Relaxed structures: GaAs/In0.125Ga0.875As0.625P0.375 on GaAs(001)

Each layer is strained to the substrate's lattice, and an alloy is one quasirandom cell.

A superlattice of the two layers (As41Ga46In2P7), relaxed in r2SCAN:
96
Lattice="7.9917 0 0 0 7.9917 0 0 0 33.7641" pbc="T T T"
Ga 3.998 4.033 0.678
Ga 7.99 3.999 0.706
Ga 3.998 7.947 0.664
Ga 7.99 7.989 0.699
As 2.005 4.002 2.101
As 5.987 4.002 2.106
As 2.007 7.985 2.094
As 5.985 7.985 2.098
Ga 2.007 1.997 3.505
Ga 5.985 1.997 3.507
Ga 1.998 5.995 3.516
Ga 5.994 5.996 3.519
As 0.001 1.997 4.911
As 3.996 1.998 4.927
As 0.001 5.994 4.927
As 3.995 5.994 4.928
Ga 0 0.003 6.333
Ga 3.996 0 6.337
Ga 0 3.993 6.333
Ga 3.996 3.996 6.337
As 1.997 0.001 7.746
As 5.995 0.001 7.746
As 1.997 3.995 7.748
As 5.995 3.995 7.749
Ga 1.998 1.997 9.16
Ga 5.994 1.997 9.161
Ga 1.998 5.996 9.159
Ga 5.994 5.996 9.16
As 0.001 1.995 10.573
As 3.995 1.995 10.574
As 0.001 5.998 10.573
As 3.995 5.997 10.575
Ga 0.001 0.001 11.993
Ga 3.995 0.002 11.996
Ga 0.001 3.997 11.979
Ga 3.995 3.995 11.983
As 1.996 0.003 13.414
As 5.996 0.003 13.409
As 1.996 3.996 13.395
As 5.996 3.995 13.39
Ga 1.992 2.008 14.822
Ga 5.999 2.008 14.816
Ga 1.997 5.986 14.816
Ga 5.994 5.986 14.808
As 3.999 2.015 16.222
As 7.987 2.016 16.245
As 4 5.98 16.221
As 7.987 5.981 16.225
Ga 4 0.002 17.6
Ga 7.986 7.984 17.62
Ga 4.001 3.997 17.663
Ga 7.985 4.01 17.682
As 2.006 7.988 18.998
As 5.985 7.986 19.021
As 2.006 4.008 19.085
As 5.984 4.008 19.111
Ga 2 1.962 20.435
Ga 5.991 1.959 20.467
Ga 2.04 6.04 20.466
Ga 5.948 6.041 20.503
P 3.976 6.095 21.836
As 0.016 1.904 21.854
As 3.98 1.905 21.855
As 0.015 6.087 21.851
In 3.954 4.05 23.318
Ga 3.945 7.94 23.317
In 0.045 3.996 23.375
Ga 0.053 7.987 23.37
P 2.015 7.975 24.735
As 5.979 7.974 24.726
P 2.019 4.007 24.918
As 5.976 4.008 24.912
Ga 2.049 1.958 26.121
Ga 5.94 1.95 26.192
Ga 2.004 6.029 26.162
Ga 5.991 6.037 26.235
As 0.016 1.968 27.519
P 3.978 1.969 27.517
P 0.017 6.022 27.513
P 3.98 6.022 27.516
Ga 3.985 3.998 28.804
Ga 0.009 4.051 28.849
Ga 0.011 7.936 28.903
Ga 3.984 7.989 28.854
As 5.978 4.012 30.236
As 2.013 4.013 30.256
As 2.014 7.974 30.295
As 5.977 7.974 30.273
Ga 5.992 2.005 31.642
Ga 1.999 2.006 31.655
Ga 2.056 5.985 31.71
Ga 5.936 5.986 31.697
As 3.999 2.003 33.06
As 7.988 2.004 33.059
P 3.999 5.983 33.079
As 7.989 5.988 33.057
